Crystal record: Rb2AsPS4 (P1)

Rb2AsPS4 was modelled from RbAsS2 (Cc; itself a constructed crystal) by replacing 50% of the As by P in an ordered pattern.

We optimised the atoms and lattice with plane-wave HSE06 in our DFT code. We then ran MS2 (VASP) on the result. For comparison we relaxed it with r2SCAN (our DFT code) and the machine-learned potential MACE-MPA-0.

Computing times, on virtual CPUs of a shared AMD EPYC server
Method | k-points | One run
HSE06 (our DFT code) | 4×4×5 | 1.7 min on 2 CPUs
r2SCAN (our DFT code) | 4×4×5 | 75 s on 1 CPU
MS2 (VASP) | 4×4×5 | not given
MACE-MPA-0 | n/a | under 1 s on 1 CPU
One run is the wall time to compute the 8-atom cell from scratch, at fixed geometry with those k-points, plus any analysis of its bands, orbitals and charges, which differs between methods.

The formation energy's elemental references include orthorhombic P and the S8 molecule.

Property | Method and value
Band gap (eV) | HSE06 gives 2.67, r2SCAN gives 2.01, MS2 gives 2.23
Formation energy (eV/atom) | HSE06 gives −0.710, r2SCAN gives −0.786, MACE-MPA-0 gives −0.665
Volume per atom (Å³) | HSE06 gives 32.49, r2SCAN gives 31.50, MACE-MPA-0 gives 32.56
Bulk modulus (GPa) | MACE-MPA-0 gives 12
Shear modulus (GPa) | MACE-MPA-0 gives 4
Debye temperature from elasticity (K) | MACE-MPA-0 gives 131

In HSE06 the gap is indirect. Local-orbital LDA in the program CP2K disagrees on the volume per atom, giving 28.43 Å³. Hartree-Fock in our DFT code has no result, as it relaxes the crystal to another structure.

At 0 K, HSE06 finds no imaginary vibration at the zone centre.

Triclinic, P1 (No. 1), with a = 6.129 Å, b = 6.697 Å, c = 7.275 Å, α = 65.2°, β = 74.9°, γ = 89.9°
S (0.594, 0.769, 0.889), (0.097, 0.342, 0.908), (0.079, 0.869, 0.481), (0.606, 0.630, 0.485)
P (0.715, 0.881, 0.571)
As (0.217, 0.521, 0.572)
Rb (0.052, 0.782, 0.019), (0.548, 0.211, 0.062)

Rb has 7 S at 3.19 to 3.91 Å; As has 3 S at 2.14 to 2.36 Å; P has 3 S at 2.03 to 2.19 Å.